Relaxed point defects in GdAlMgO4 (P21/c)

Each is one defect in a periodic cell, named by the atoms that it adds and removes. Nearby atoms may have rearranged, and its site needn't be the most stable one. Unless it was free, the lattice is the bulk crystal's, which may come from another functional.

One interstitial H atom (Al8Gd8HMg8O32, net moment 0.3 μB), relaxed in r2SCAN with the lattice free:
57
Lattice="-6.0412 -0.0067 -0.0271 0.0392 -0.0262 -9.0784 -0.0106 -10.5816 -0.0304" pbc="T T T"
O -2.137 -3.074 -8.883
O -5.372 -2.994 -8.946
Mg -3.776 -9.485 -8.48
Al -0.76 -9.425 -8.512
Al -0.74 -4.219 -8.401
Mg -3.755 -4.163 -8.309
O -3.821 -0.918 -8.344
O -0.697 -0.713 -8.289
O -5.293 -5.59 -8.138
O -2.187 -5.563 -7.998
O -2.152 -8.84 -7.291
O -5.37 -8.954 -7.183
Gd -3.729 -6.999 -6.95
Gd -0.711 -6.97 -6.885
Gd -5.297 -1.682 -6.755
Gd -2.273 -1.673 -6.747
O -0.665 -3.618 -6.51
O -3.857 -3.523 -6.348
O -3.823 -0.303 -5.7
O -0.704 -0.31 -5.564
O -5.294 -5.983 -5.382
Al -5.28 -9.495 -5.316
Mg -2.251 -9.461 -5.314
O -2.181 -6.189 -5.303
Mg -2.241 -4.189 -5.169
Al -5.284 -4.143 -5.124
O -3.887 -8.369 -4.86
O -0.618 -8.256 -4.755
O -5.406 -2.372 -4.361
O -2.141 -2.277 -4.279
Mg -3.787 -6.529 -4.058
Al -0.782 -6.505 -3.978
O -0.694 -4.646 -3.798
O -3.834 -4.515 -3.76
Mg -3.777 -1.131 -3.829
Al -0.756 -1.094 -3.831
O -5.341 -10.326 -3.591
O -2.202 -10.338 -3.451
O -2.19 -7.103 -2.745
O -5.369 -7.011 -2.632
Gd -3.76 -8.955 -2.361
Gd -0.741 -8.965 -2.367
H -3.81 -5.346 -2.193
Gd -5.341 -3.545 -2.246
Gd -2.243 -3.515 -2.242
O -0.676 -1.63 -1.945
O -3.879 -1.721 -1.835
O -3.846 -5.151 -1.23
O -0.705 -5.038 -1.053
O -5.339 -9.921 -0.816
O -2.213 -9.712 -0.756
Al -5.364 -6.473 -0.741
Mg -2.23 -6.49 -0.744
Al -5.263 -1.185 -0.584
Mg -2.264 -1.124 -0.622
O -3.919 -7.566 -0.282
O -0.652 -7.657 -0.197
